Relaxed surfaces of TiTa5C6 (C2/m)

Miller indices refer to the conventional cell with roughly a = 5.5 Å, b = 9.5 Å, c = 5.5 Å, beta = 109.6°. A slab's termination, or an adsorbate's site, needn't be the most stable one. Unless it was free, the lattice is the bulk crystal's, which may come from another functional.

A (131) slab (24 C, 20 Ta and 4 Ti atoms), relaxed in r2SCAN:
48
Lattice="7.0239 0 0 2.8074 8.4269 0 0 0 21.5901" pbc="T T F"
C 2.805 1.403 7.413
C 5.623 2.812 7.409
C 1.406 4.219 7.426
C 4.213 5.62 7.433
C 7.024 7.017 7.429
C 9.828 8.421 7.418
Ta 4.911 0.693 7.6
Ta 0.71 2.104 7.6
Ta 3.507 3.514 7.599
Ta 6.332 4.923 7.596
Ti 2.107 6.319 7.588
Ta 4.905 7.726 7.599
C 4.898 0.709 9.638
C 0.716 2.1 9.637
C 3.507 3.492 9.636
C 2.108 6.321 9.634
C 4.926 7.74 9.638
C 6.316 4.917 9.657
Ta 2.805 8.405 9.736
Ti 2.803 1.408 9.76
Ta 5.618 2.814 9.759
Ta 1.412 4.234 9.756
Ta 4.191 5.623 9.761
Ta 7.046 7.009 9.753
Ta 4.939 0.697 11.829
Ta 7.718 2.087 11.834
Ta 3.512 3.506 11.831
Ti 6.327 4.912 11.831
Ta 4.891 7.738 11.837
C 2.814 1.404 11.933
Ta 9.132 6.343 11.854
C 7.022 -0.001 11.956
C 5.623 2.829 11.954
C 8.414 4.221 11.953
C 4.232 5.612 11.952
C 7.011 7.007 11.953
Ti 7.023 0.002 14.002
Ta 2.798 1.398 13.994
Ta 5.623 2.806 13.991
Ta 8.42 4.216 13.99
Ta 4.219 5.627 13.99
Ta 7.033 7.022 13.991
C 4.917 0.701 14.157
C 0.7 2.101 14.164
C 3.507 3.509 14.181
C 6.325 4.917 14.177
C 2.109 6.326 14.173
C 4.913 7.731 14.161

A (131) slab with H added as an adsorbate (24 C, 1 H, 20 Ta and 4 Ti atoms), relaxed in r2SCAN with the first 24 atoms held:
49
Lattice="7.0239 0 0 2.8074 8.4269 0 0 0 21.5901" pbc="T T F"
C 2.805 1.403 6.163
C 5.623 2.812 6.159
C 1.406 4.219 6.176
C 4.213 5.62 6.183
C 7.024 7.017 6.179
C 9.828 8.421 6.168
Ta 3.507 3.514 6.349
Ta 6.332 4.923 6.346
Ti 2.107 6.319 6.338
Ta 4.905 7.726 6.349
Ta 4.911 0.693 6.35
Ta 0.71 2.104 6.35
C 4.898 0.709 8.388
C 0.716 2.1 8.387
C 3.507 3.492 8.386
C 6.316 4.917 8.407
C 2.108 6.321 8.384
C 4.926 7.74 8.388
Ti 2.803 1.408 8.51
Ta 5.618 2.814 8.509
Ta 1.412 4.234 8.506
Ta 4.191 5.623 8.511
Ta 7.046 7.009 8.503
Ta 2.805 8.405 8.486
Ta 4.872 0.716 10.599
Ta 0.746 2.069 10.602
Ta 3.482 3.455 10.594
Ti 6.316 4.917 10.583
Ta 2.118 6.342 10.603
Ta 4.927 7.785 10.603
C 7.011 0.002 10.71
C 2.812 1.404 10.667
C 5.63 2.824 10.71
C 8.405 4.226 10.715
C 4.229 5.612 10.7
C 7.021 7.002 10.717
Ta 5.625 2.806 12.743
Ta 4.219 5.626 12.732
Ti 7.015 0.001 12.754
Ta 8.417 4.221 12.753
Ta 7.036 7.016 12.756
C 4.929 0.697 12.895
Ta 2.795 1.397 12.949
C 7.713 2.104 12.903
C 3.51 3.521 12.919
C 6.324 4.916 12.918
C 2.109 6.327 12.915
C 4.909 7.717 12.903
H 2.799 1.399 14.756

A (131) slab with H added as an adsorbate (24 C, 1 H, 20 Ta and 4 Ti atoms), relaxed in r2SCAN with the first 24 atoms held:
49
Lattice="7.0239 0 0 2.8074 8.4269 0 0 0 21.5901" pbc="T T F"
C 2.805 1.403 6.163
C 5.623 2.812 6.159
C 1.406 4.219 6.176
C 4.213 5.62 6.183
C 7.024 7.017 6.179
C 9.828 8.421 6.168
Ta 3.507 3.514 6.349
Ta 6.332 4.923 6.346
Ti 2.107 6.319 6.338
Ta 4.905 7.726 6.349
Ta 4.911 0.693 6.35
Ta 0.71 2.104 6.35
C 4.898 0.709 8.388
C 0.716 2.1 8.387
C 3.507 3.492 8.386
C 6.316 4.917 8.407
C 2.108 6.321 8.384
C 4.926 7.74 8.388
Ti 2.803 1.408 8.51
Ta 5.618 2.814 8.509
Ta 1.412 4.234 8.506
Ta 4.191 5.623 8.511
Ta 7.046 7.009 8.503
Ta 2.805 8.405 8.486
Ta 4.951 0.695 10.563
Ta 0.694 2.084 10.586
Ta 3.511 3.497 10.571
Ti 6.324 4.912 10.569
Ta 9.127 6.347 10.599
Ta 4.897 7.748 10.577
C 2.823 1.403 10.684
C 5.621 2.833 10.711
C 8.416 4.222 10.704
C 4.225 5.611 10.699
C 7.006 7.004 10.706
C 2.809 8.423 10.716
Ta 2.774 1.418 12.743
Ta 5.634 2.88 12.733
Ta 8.426 4.219 12.735
Ta 4.192 5.623 12.73
Ta 6.993 6.959 12.727
Ti 2.861 8.404 12.738
C 0.7 2.102 12.933
C 3.5 3.516 12.932
C 6.318 4.919 12.937
C 9.128 6.33 12.932
C 4.893 7.732 12.898
C 4.88 0.71 13.086
H 5.365 0.558 14.085

A (10-1) slab (24 C, 20 Ta and 4 Ti atoms), relaxed in r2SCAN:
48
Lattice="6.2826 0 0 0 9.4243 0 0 0 21.5978" pbc="T T F"
C 3.145 0 7.405
C 6.28 0 7.416
C 0.001 3.145 7.434
C 3.14 3.144 7.435
C 0.001 6.279 7.434
C 3.14 6.28 7.435
Ta 1.566 1.579 7.604
Ta 4.717 1.564 7.604
Ti 1.57 4.712 7.589
Ta 4.711 4.712 7.598
Ta 1.566 7.846 7.604
Ta 4.717 7.86 7.604
C 1.559 1.56 9.641
C 4.722 1.562 9.64
C 1.567 4.712 9.631
C 1.559 7.864 9.641
C 4.722 7.863 9.64
Ta 3.135 0 9.742
C 4.714 4.712 9.661
Ti 0.007 0 9.77
Ta 0.013 3.16 9.754
Ta 3.128 3.17 9.761
Ta 0.013 6.265 9.754
Ta 3.128 6.254 9.761
Ta 1.584 1.542 11.837
Ta 4.699 1.553 11.844
Ti 4.705 4.712 11.828
Ta 1.584 7.882 11.837
Ta 4.699 7.872 11.844
C 6.28 0 11.936
Ta 1.576 4.712 11.855
C 3.144 0 11.967
C 3.153 3.152 11.956
C 6.272 3.151 11.958
C 3.153 6.272 11.956
C 6.272 6.274 11.958
Ta 0 0 13.999
Ti 3.142 0 14.009
Ta 3.146 3.134 13.994
Ta 6.277 3.148 13.993
Ta 3.146 6.291 13.994
Ta 6.277 6.276 13.993
C 1.572 1.568 14.163
C 4.711 1.567 14.163
C 1.567 4.712 14.193
C 4.714 4.712 14.181
C 1.572 7.856 14.163
C 4.711 7.858 14.163

A (10-1) slab with H added as an adsorbate (24 C, 1 H, 20 Ta and 4 Ti atoms), relaxed in r2SCAN with the first 24 atoms held:
49
Lattice="6.2826 0 0 0 9.4243 0 0 0 21.5978" pbc="T T F"
C 3.145 0 6.155
C 6.28 0 6.166
C 0.001 3.145 6.184
C 3.14 3.144 6.185
C 0.001 6.279 6.184
C 3.14 6.28 6.185
Ti 1.57 4.712 6.339
Ta 4.711 4.712 6.348
Ta 1.566 1.579 6.354
Ta 4.717 1.564 6.354
Ta 1.566 7.846 6.354
Ta 4.717 7.86 6.354
C 1.559 1.56 8.391
C 4.722 1.562 8.39
C 1.567 4.712 8.381
C 4.714 4.712 8.411
C 1.559 7.864 8.391
C 4.722 7.863 8.39
Ti 0.007 0 8.52
Ta 3.135 0 8.492
Ta 0.013 3.16 8.504
Ta 3.128 3.17 8.511
Ta 0.013 6.265 8.504
Ta 3.128 6.254 8.511
Ta 1.553 1.514 10.608
Ta 4.73 1.521 10.615
Ta 1.567 4.712 10.602
Ti 4.714 4.712 10.574
Ta 1.553 7.91 10.608
Ta 4.73 7.903 10.615
C 3.142 0 10.726
C 6.28 0 10.674
C 3.15 3.147 10.704
C 6.272 3.15 10.719
C 3.15 6.277 10.704
C 6.272 6.274 10.719
Ta 3.145 3.137 12.737
Ta 3.145 6.287 12.737
Ti 3.142 -0.001 12.782
Ta 6.276 3.153 12.758
Ta 6.276 6.27 12.758
Ta 0.002 -0.001 12.95
C 1.581 1.576 12.905
C 4.701 1.575 12.905
C 1.568 4.712 12.939
C 4.713 4.712 12.931
C 1.581 7.847 12.905
C 4.701 7.848 12.905
H 0 9.423 14.757

A (10-1) slab with H added as an adsorbate (24 C, 1 H, 20 Ta and 4 Ti atoms), relaxed in r2SCAN with the first 24 atoms held:
49
Lattice="6.2826 0 0 0 9.4243 0 0 0 21.5978" pbc="T T F"
C 3.145 0 6.155
C 6.28 0 6.166
C 0.001 3.145 6.184
C 3.14 3.144 6.185
C 0.001 6.279 6.184
C 3.14 6.28 6.185
Ti 1.57 4.712 6.339
Ta 4.711 4.712 6.348
Ta 1.566 1.579 6.354
Ta 4.717 1.564 6.354
Ta 1.566 7.846 6.354
Ta 4.717 7.86 6.354
C 1.559 1.56 8.391
C 4.722 1.562 8.39
C 1.567 4.712 8.381
C 4.714 4.712 8.411
C 1.559 7.864 8.391
C 4.722 7.863 8.39
Ti 0.007 0 8.52
Ta 3.135 0 8.492
Ta 0.013 3.16 8.504
Ta 3.128 3.17 8.511
Ta 0.013 6.265 8.504
Ta 3.128 6.254 8.511
Ta 1.589 1.536 10.586
Ta 4.705 1.556 10.596
Ta 1.571 4.712 10.605
Ti 4.706 4.714 10.575
Ta 1.579 7.884 10.581
Ta 4.706 7.872 10.583
C 3.145 -0.001 10.714
C 6.281 0.001 10.681
C 3.154 3.158 10.699
C 6.275 3.152 10.707
C 3.151 6.274 10.701
C 6.274 6.272 10.705
Ta 3.181 3.199 12.728
Ta 6.259 3.179 12.739
Ta 3.137 6.301 12.739
Ta 6.281 6.277 12.739
Ti 3.176 9.38 12.737
Ta 6.229 9.387 12.737
C 4.703 1.575 12.921
C 1.568 4.724 12.947
C 4.716 4.719 12.94
C 1.567 7.864 12.924
C 4.702 7.865 12.919
C 1.554 1.592 13.047
H 1.894 1.238 14.055
